Relaxed structures: Ibam Ba2ZnSb2(010) on P3221 SiO2(10-11)

2 cells of Ba2ZnSb2(010) on 3 of SiO2(10-11), with [101] along [1-10-1]; the film is strained by +1.5% and −1.8% in the plane and +0.2% along its normal. The learned potential PET-MAD placed the film on the substrate, for up to three pairs of terminations. DFT then relaxed up to 6 Å on each side of the interface, with the rest of the substrate held and the rest of the film rigid, and the same atoms of each slab alone.

The interface (32 Ba, 108 O, 32 Sb, 54 Si and 16 Zn atoms), relaxed in r2SCAN+rVV10:
242
Lattice="-7.311 -6.8404 0 7.311 -6.8404 0 0 0 60.48" pbc="T T F"
O -4.094 -6.699 7.401
O 0.78 -6.699 7.401
O 5.654 -6.699 7.401
O -1.694 -8.196 7.548
O 3.18 -8.196 7.548
O 0.743 -1.355 7.548
Si -2.732 -6.988 8.012
Si 2.142 -6.988 8.012
Si 7.016 -6.988 8.012
O -3.172 -10.364 8.133
O 1.702 -10.364 8.133
O -0.735 -3.524 8.133
Si -1.994 -9.377 8.591
Si 2.88 -9.377 8.591
Si 0.443 -2.537 8.591
O 0.51 -12.634 8.746
O -1.927 -5.794 8.746
O 2.947 -5.794 8.746
Si 0.67 -11.102 9.139
Si -1.767 -4.262 9.139
Si 3.107 -4.262 9.139
O -0.741 -10.239 9.156
O -3.178 -3.399 9.156
O 1.696 -3.399 9.156
O -2.891 -8.199 9.59
O 1.983 -8.199 9.59
O -0.454 -1.358 9.59
O 1.455 -11.072 10.588
O -0.982 -4.232 10.588
O 3.892 -4.232 10.588
Si -3.702 -7.757 10.98
Si 1.172 -7.757 10.98
Si 6.046 -7.757 10.98
O -3.898 -6.143 10.959
O 0.976 -6.143 10.959
O 5.85 -6.143 10.959
O -5.158 -8.42 11.181
O -0.284 -8.42 11.181
O 4.59 -8.42 11.181
Si -4.792 -4.936 11.598
Si 0.082 -4.936 11.598
Si 4.956 -4.936 11.598
O -1.33 -10.636 12.177
O -2.744 -8.309 12.156
O 2.13 -8.309 12.156
O -3.767 -3.795 12.177
O 1.107 -3.795 12.177
O -0.307 -1.468 12.156
Si -1.305 -9.024 12.304
Si 3.569 -9.024 12.304
Si 1.132 -2.183 12.304
O -5.636 -5.576 12.814
O -0.762 -5.576 12.814
O 4.112 -5.576 12.814
O -0.762 -8.64 13.772
O 4.112 -8.64 13.772
O 1.675 -1.8 13.772
Si 1.132 -12.033 14.282
Si -1.305 -5.192 14.282
Si 3.569 -5.192 14.282
O 1.107 -10.421 14.409
O -1.33 -3.581 14.409
O 3.544 -3.581 14.409
O -0.345 -12.648 14.477
O -2.782 -5.807 14.477
O 2.092 -5.807 14.477
Si -4.701 -9.226 14.954
Si 0.173 -9.226 14.954
Si -2.264 -2.385 14.954
O -5.219 -5.804 15.43
O -0.345 -5.804 15.43
O 4.529 -5.804 15.43
O -3.767 -8.031 15.499
O 1.107 -8.031 15.499
O 5.981 -8.031 15.499
Si -3.742 -6.419 15.625
Si 1.132 -6.419 15.625
Si 6.006 -6.419 15.625
O -0.762 -9.812 16.135
O 4.112 -9.812 16.135
O 1.675 -2.971 16.135
O -0.762 -12.876 17.094
O -3.199 -6.035 17.094
O 1.675 -6.035 17.094
Si -1.305 -9.428 17.604
Si 3.569 -9.428 17.604
Si 1.132 -2.588 17.604
O -6.204 -7.816 17.73
O -1.33 -7.816 17.73
O 3.544 -7.816 17.73
O -2.782 -10.043 17.799
O 2.092 -10.043 17.799
O -0.345 -3.202 17.799
Si 0.173 -13.462 18.275
Si -2.264 -6.621 18.275
Si 2.61 -6.621 18.275
O 1.107 -12.267 18.82
O -0.345 -10.04 18.752
O -1.33 -5.426 18.82
O 3.544 -5.426 18.82
O -2.782 -3.2 18.752
O 2.092 -3.2 18.752
Si 1.132 -10.655 18.947
Si -1.305 -3.814 18.947
Si 3.569 -3.814 18.947
O -3.199 -7.207 19.457
O 1.675 -7.207 19.457
O 6.549 -7.207 19.457
O -3.199 -10.271 20.415
O 1.675 -10.271 20.415
O -0.762 -3.431 20.415
Si -3.724 -6.79 20.931
Si 1.128 -6.837 20.923
Si 6.004 -6.78 20.908
O -1.274 -12.006 21.017
O 1.108 -5.226 21.041
O -0.344 -7.464 21.091
O 4.499 -7.3 21.137
O -3.744 -5.175 21.067
O -5.213 -7.362 21.162
Si -2.249 -10.856 21.589
Si 2.67 -10.78 21.594
Si 0.204 -4.005 21.567
O 1.175 -2.812 22.029
O -0.371 -0.602 22.034
O 3.642 -9.578 22.059
O -2.754 -7.423 22.052
O 2.073 -7.44 22.087
O -1.348 -9.662 22.178
Si 1.104 -1.21 22.235
Si -1.287 -8.047 22.27
Si 3.58 -7.976 22.282
O 4.166 -4.685 22.779
O -0.7 -4.525 22.8
O 1.812 -11.236 22.887
O -0.67 -7.656 23.701
O -5.808 -7.766 23.759
O 4.067 -7.593 23.776
O -3.775 -9.469 24.238
Si 3.684 -4.234 24.246
Si -1.139 -3.967 24.246
O -1.201 -2.35 24.222
Si 1.378 -10.87 24.396
O -0.078 -11.518 24.613
O 1.271 -9.266 24.638
O -3.595 -6.922 24.721
O 2.347 -4.984 24.729
O -2.539 -4.601 24.666
Si -4.62 -8.171 24.771
Si 5.101 -8.098 24.916
Si 0.072 -8.202 25.032
O 6.086 -6.844 25.363
O 4.775 -4.574 25.424
O -0.066 -4.374 25.376
O -4.908 -4.667 25.494
Si -3.495 -5.553 25.57
Si -1.079 -12.104 25.737
O 0.866 -6.903 25.699
Si 1.185 -5.299 25.835
O -0.881 -8.776 26.163
O -5.121 -8.489 26.239
O 4.546 -8.692 26.27
Ba -0.034 -1.509 27.345
Ba -3.12 -9.638 27.376
Ba 3.117 -9.81 27.877
Sb -3.095 -6.131 28.038
Sb 0.004 -11.611 28.102
Ba 0.057 -7.654 28.271
Sb 1.347 -4.566 28.285
Zn -1.321 -4.388 28.723
Sb 3.725 -6.472 28.957
Zn 6.197 -6.565 29.991
Zn -1.498 -2.437 30.075
Zn -1.13 -10.311 30.171
Sb 4.237 -4.776 31.238
Sb 0.455 -1.278 31.51
Sb 0.102 -8.475 31.608
Sb -2.731 -4.479 31.645
Ba -3.316 -7.878 31.724
Ba 0.688 -4.745 31.737
Ba 1.222 -11.705 32.017
Ba 3.609 -8.08 32.095
Ba 0.212 -8.159 35.112
Ba -2.731 -4.736 35.113
Ba 4.58 -4.736 35.113
Ba 0.212 -1.318 35.112
Sb 0.917 -11.594 35.469
Sb -3.434 -8.143 35.471
Sb 3.877 -8.143 35.471
Sb 0.917 -4.753 35.469
Zn 2.394 -9.868 37.041
Zn 2.394 -3.027 37.041
Zn -4.918 -6.45 37.059
Zn 2.393 -6.45 37.059
Sb 0.911 -8.173 38.629
Sb -3.434 -4.724 38.626
Sb 3.877 -4.724 38.626
Sb 0.911 -1.333 38.629
Ba 0.211 -11.579 38.985
Ba -2.733 -8.157 38.986
Ba 4.579 -8.157 38.986
Ba 0.212 -4.739 38.985
Ba 0.924 -8.156 42.212
Ba -3.443 -4.739 42.212
Ba 3.868 -4.739 42.212
Ba 0.924 -1.316 42.212
Sb 0.221 -11.563 42.57
Sb -2.739 -8.174 42.568
Sb 4.572 -8.174 42.568
Sb 0.221 -4.723 42.57
Zn -1.262 -6.447 44.14
Zn 6.049 -6.447 44.14
Zn -1.263 -9.871 44.159
Zn -1.263 -3.03 44.159
Sb 0.221 -8.144 45.725
Sb -2.745 -4.753 45.728
Sb 4.566 -4.753 45.728
Sb 0.221 -1.304 45.725
Ba 0.923 -11.577 46.085
Ba -3.444 -8.159 46.085
Ba 3.867 -8.159 46.085
Ba 0.923 -4.737 46.085
Ba 0.191 -8.153 49.263
Ba -2.716 -4.734 49.263
Ba 4.595 -4.734 49.263
Ba 0.191 -1.313 49.263
Sb 0.893 -11.574 49.658
Sb -3.42 -8.153 49.662
Sb 3.891 -8.153 49.662
Sb 0.893 -4.734 49.658
Zn 2.39 -9.863 51.185
Zn -4.92 -6.441 51.186
Zn 2.391 -6.441 51.186
Zn 2.39 -3.023 51.185
Sb 0.889 -8.153 52.761
Sb -3.422 -4.731 52.762
Sb 3.889 -4.731 52.762
Sb 0.889 -1.313 52.761
Ba 0.275 -11.575 53.097
Ba -2.808 -8.153 53.101
Ba 4.503 -8.153 53.101
Ba 0.275 -4.735 53.097

The strained slab of Ibam Ba2ZnSb2(010) alone (32 Ba, 32 Sb and 16 Zn atoms), relaxed in r2SCAN+rVV10:
80
Lattice="-7.311 -6.8404 0 7.311 -6.8404 0 0 0 38.4" pbc="T T F"
Ba 0.897 -8.15 6.701
Ba -3.313 -4.729 6.699
Ba 3.998 -4.729 6.7
Ba 0.898 -1.309 6.7
Sb 0.317 -11.57 7.022
Sb -2.734 -8.149 7.021
Sb 4.577 -8.149 7.021
Sb 0.317 -4.729 7.022
Zn -1.209 -9.859 8.592
Zn -1.209 -6.439 8.592
Zn 6.102 -6.439 8.592
Zn -1.209 -3.018 8.591
Sb 0.289 -8.15 10.148
Sb -2.706 -4.729 10.147
Sb 4.605 -4.729 10.148
Sb 0.289 -1.31 10.148
Ba 0.984 -11.571 10.503
Ba -3.402 -8.149 10.503
Ba 3.908 -8.149 10.503
Ba 0.983 -4.73 10.503
Ba 0.259 -8.157 13.717
Ba -2.685 -4.734 13.718
Ba 4.626 -4.734 13.718
Ba 0.259 -1.316 13.717
Sb 0.964 -11.592 14.073
Sb -3.388 -8.14 14.076
Sb 3.923 -8.14 14.076
Sb 0.964 -4.751 14.073
Zn 2.441 -9.866 15.646
Zn 2.441 -3.025 15.646
Zn -4.872 -6.448 15.664
Zn 2.439 -6.448 15.664
Sb 0.957 -8.171 17.233
Sb -3.387 -4.722 17.23
Sb 3.924 -4.722 17.23
Sb 0.958 -1.331 17.233
Ba 0.258 -11.577 17.59
Ba -2.686 -8.155 17.591
Ba 4.625 -8.155 17.591
Ba 0.258 -4.737 17.59
Ba 0.971 -8.154 20.817
Ba -3.396 -4.736 20.816
Ba 3.915 -4.736 20.816
Ba 0.971 -1.313 20.817
Sb 0.268 -11.561 21.175
Sb -2.692 -8.171 21.173
Sb 4.619 -8.171 21.173
Sb 0.268 -4.72 21.175
Zn -1.215 -6.445 22.745
Zn 6.096 -6.445 22.745
Zn -1.216 -9.868 22.764
Zn -1.216 -3.028 22.764
Sb 0.268 -8.142 24.33
Sb -2.698 -4.751 24.333
Sb 4.613 -4.751 24.333
Sb 0.268 -1.302 24.33
Ba 0.97 -11.575 24.69
Ba -3.397 -8.157 24.69
Ba 3.914 -8.157 24.69
Ba 0.97 -4.735 24.69
Ba 0.238 -8.151 27.868
Ba -2.669 -4.731 27.868
Ba 4.642 -4.731 27.868
Ba 0.238 -1.31 27.868
Sb 0.94 -11.572 28.263
Sb -3.374 -8.151 28.267
Sb 3.938 -8.151 28.267
Sb 0.94 -4.732 28.263
Zn 2.437 -9.861 29.79
Zn -4.873 -6.439 29.791
Zn 2.438 -6.439 29.791
Zn 2.437 -3.021 29.79
Sb 0.936 -8.151 31.366
Sb -3.376 -4.728 31.367
Sb 3.936 -4.728 31.367
Sb 0.936 -1.31 31.366
Ba 0.322 -11.573 31.702
Ba -2.761 -8.151 31.706
Ba 4.55 -8.151 31.706
Ba 0.322 -4.733 31.702

The interface (32 Ba, 108 O, 32 Sb, 54 Si and 16 Zn atoms), relaxed in r2SCAN+rVV10:
242
Lattice="-7.311 -6.8404 0 7.311 -6.8404 0 0 0 61.44" pbc="T T F"
O -0.618 -11.086 6.737
O -3.055 -4.245 6.737
O 1.819 -4.245 6.737
Si -1.241 -10.576 8.03
Si -3.678 -3.736 8.03
Si 1.196 -3.736 8.03
O -1.223 -8.845 8.23
O 3.651 -8.845 8.23
O 1.214 -2.004 8.23
O -2.802 -10.886 8.418
O 2.072 -10.886 8.418
O -0.365 -4.046 8.418
Si -1.845 -7.809 9.193
Si 3.029 -7.809 9.193
Si 0.592 -0.969 9.193
O -6.16 -6.359 9.288
O -1.286 -6.359 9.288
O 3.588 -6.359 9.288
O -0.416 -11.012 9.426
O -2.853 -4.172 9.426
O 2.021 -4.172 9.426
Si 1.095 -11.535 9.479
Si -1.342 -4.695 9.479
Si 3.532 -4.695 9.479
O -3.141 -8.167 10.035
O 1.733 -8.167 10.035
O -0.704 -1.326 10.035
O 1.631 -11.27 10.987
O -0.806 -4.429 10.987
O 4.068 -4.429 10.987
Si -3.751 -7.775 11.509
Si 1.123 -7.775 11.509
Si 5.997 -7.775 11.509
O -5.261 -8.377 11.604
O -0.387 -8.377 11.604
O 4.487 -8.377 11.604
O -3.767 -6.181 11.612
O 1.107 -6.181 11.612
O 5.981 -6.181 11.612
Si -4.716 -4.979 12.138
Si 0.158 -4.979 12.138
Si 5.032 -4.979 12.138
O -2.799 -8.429 12.624
O 2.075 -8.429 12.624
O -0.362 -1.588 12.624
O -1.33 -10.636 12.684
O -3.767 -3.795 12.684
O 1.107 -3.795 12.684
Si -1.305 -9.024 12.81
Si 3.569 -9.024 12.81
Si 1.132 -2.183 12.81
O -5.636 -5.576 13.32
O -0.762 -5.576 13.32
O 4.112 -5.576 13.32
O -0.762 -8.64 14.278
O 4.112 -8.64 14.278
O 1.675 -1.8 14.278
Si 1.132 -12.033 14.788
Si -1.305 -5.192 14.788
Si 3.569 -5.192 14.788
O 1.107 -10.421 14.915
O -1.33 -3.581 14.915
O 3.544 -3.581 14.915
O -0.345 -12.648 14.983
O -2.782 -5.807 14.983
O 2.092 -5.807 14.983
Si -4.701 -9.226 15.46
Si 0.173 -9.226 15.46
Si -2.264 -2.385 15.46
O -5.219 -5.804 15.937
O -0.345 -5.804 15.937
O 4.529 -5.804 15.937
O -3.767 -8.031 16.005
O 1.107 -8.031 16.005
O 5.981 -8.031 16.005
Si -3.742 -6.419 16.132
Si 1.132 -6.419 16.132
Si 6.006 -6.419 16.132
O -0.762 -9.812 16.642
O 4.112 -9.812 16.642
O 1.675 -2.971 16.642
O -0.762 -12.876 17.6
O -3.199 -6.035 17.6
O 1.675 -6.035 17.6
Si -1.305 -9.428 18.11
Si 3.569 -9.428 18.11
Si 1.132 -2.588 18.11
O -6.204 -7.816 18.237
O -1.33 -7.816 18.237
O 3.544 -7.816 18.237
O -2.782 -10.043 18.305
O 2.092 -10.043 18.305
O -0.345 -3.202 18.305
Si 0.173 -13.462 18.782
Si -2.264 -6.621 18.782
Si 2.61 -6.621 18.782
O 1.107 -12.267 19.327
O -0.345 -10.04 19.258
O -1.33 -5.426 19.327
O 3.544 -5.426 19.327
O -2.782 -3.2 19.258
O 2.092 -3.2 19.258
Si 1.132 -10.655 19.453
Si -1.305 -3.814 19.453
Si 3.569 -3.814 19.453
O -3.199 -7.207 19.963
O 1.675 -7.207 19.963
O 6.549 -7.207 19.963
O -3.199 -10.271 20.922
O 1.675 -10.271 20.922
O -0.762 -3.431 20.922
Si 1.07 -6.773 21.39
Si 5.994 -6.778 21.423
Si -3.803 -6.75 21.38
O -1.27 -12.005 21.49
O -5.269 -7.359 21.473
O -0.464 -7.305 21.475
O 1.174 -5.184 21.53
O -3.737 -5.167 21.57
O 4.461 -7.277 21.662
Si -2.22 -10.845 22.065
Si 2.624 -10.801 22.122
Si 0.237 -3.96 22.082
O -1.298 -9.585 22.484
O 3.576 -9.567 22.495
O 1.21 -2.745 22.481
O -0.342 -0.555 22.547
Si -1.287 -8.009 22.683
O 1.911 -7.474 22.746
O -2.895 -7.396 22.744
Si 1.134 -1.156 22.676
Si 3.663 -8.014 22.872
O 1.702 -11.337 23.316
O 4.197 -4.551 23.274
O -0.616 -4.523 23.292
O -5.361 -7.573 24.012
O -0.502 -7.625 24.022
O 4.052 -7.665 24.338
Si -3.827 -7.7 24.446
Si 1.082 -7.735 24.39
O -3.277 -9.172 24.624
Si -1.161 -3.921 24.733
Si 3.729 -3.947 24.709
O -1.083 -2.315 24.717
Si 1.289 -10.847 24.836
O 1.499 -9.214 24.763
O -2.699 -4.419 24.757
O 2.164 -4.146 24.938
O -0.242 -11.168 25.131
O 1.476 -6.591 25.364
O 6.134 -6.71 25.523
O -3.372 -6.714 25.56
Si 5.21 -8.109 25.678
O -0.228 -4.64 25.837
O 2.273 -11.541 25.88
O 4.599 -4.541 25.896
Si 1.329 -5.068 26.038
Si -3.453 -5.095 26.055
Si -1.205 -12.065 26.157
O -2.787 -4.774 27.405
O 1.874 -5.058 27.49
O -0.954 -11.886 27.688
Ba -3.3 -10.534 28.651
Ba -2.817 -3.101 29.259
Ba 0.432 -6.414 29.412
Ba 0.208 -13.244 29.528
Sb 0.961 -9.861 29.987
Sb -3.436 -6.708 30.011
Sb 0.782 -3.03 30.125
Sb 3.926 -6.588 30.232
Zn -4.848 -4.812 31.441
Zn -4.876 -8.312 31.546
Zn 2.399 -8.281 31.599
Zn 2.424 -4.734 31.565
Sb -6.39 -6.49 33.132
Sb 0.898 -6.501 33.122
Sb -3.483 -9.957 33.222
Sb 3.871 -9.98 33.155
Ba 0.169 -9.954 33.435
Ba -2.742 -6.528 33.479
Ba 0.171 -3.084 33.54
Ba 4.571 -6.533 33.574
Ba -3.467 -9.93 36.746
Ba 3.844 -9.93 36.746
Ba -6.411 -6.512 36.745
Ba 0.901 -6.512 36.745
Sb 0.196 -9.947 37.102
Sb -2.764 -6.496 37.104
Sb 4.547 -6.496 37.104
Sb 0.196 -3.107 37.102
Zn -1.28 -11.644 38.693
Zn -1.281 -8.221 38.674
Zn -1.28 -4.804 38.693
Zn -1.281 -1.381 38.674
Sb 0.202 -13.367 40.262
Sb -2.764 -9.918 40.259
Sb 0.202 -6.527 40.262
Sb -2.764 -3.077 40.259
Ba 0.901 -9.933 40.619
Ba -3.466 -6.511 40.619
Ba 3.845 -6.511 40.619
Ba 0.901 -3.092 40.619
Ba 0.189 -13.35 43.846
Ba -2.755 -9.932 43.845
Ba 0.189 -6.51 43.846
Ba -2.755 -3.092 43.845
Sb 0.892 -9.916 44.204
Sb -3.46 -6.527 44.202
Sb 3.852 -6.527 44.202
Sb 0.892 -3.076 44.204
Zn -4.935 -8.224 45.792
Zn 2.376 -8.224 45.792
Zn -4.937 -4.801 45.774
Zn 2.374 -4.801 45.774
Sb -3.453 -9.947 47.362
Sb 3.858 -9.947 47.362
Sb -6.419 -6.498 47.359
Sb 0.892 -6.498 47.359
Ba 0.19 -9.931 47.719
Ba -2.754 -6.512 47.718
Ba 4.557 -6.513 47.718
Ba 0.19 -3.09 47.719
Ba -3.482 -9.928 50.897
Ba 3.829 -9.928 50.897
Ba -6.389 -6.507 50.897
Ba 0.922 -6.507 50.897
Sb 0.219 -9.928 51.292
Sb -2.778 -6.507 51.296
Sb 4.533 -6.507 51.296
Sb 0.22 -3.087 51.292
Zn -1.278 -11.635 52.819
Zn -1.277 -8.216 52.818
Zn -1.278 -4.795 52.819
Zn -1.277 -1.376 52.818
Sb 0.224 -13.347 54.395
Sb -2.776 -9.924 54.395
Sb 0.224 -6.506 54.395
Sb -2.776 -3.084 54.395
Ba 0.838 -9.929 54.73
Ba -3.39 -6.507 54.734
Ba 3.921 -6.507 54.734
Ba 0.838 -3.088 54.73
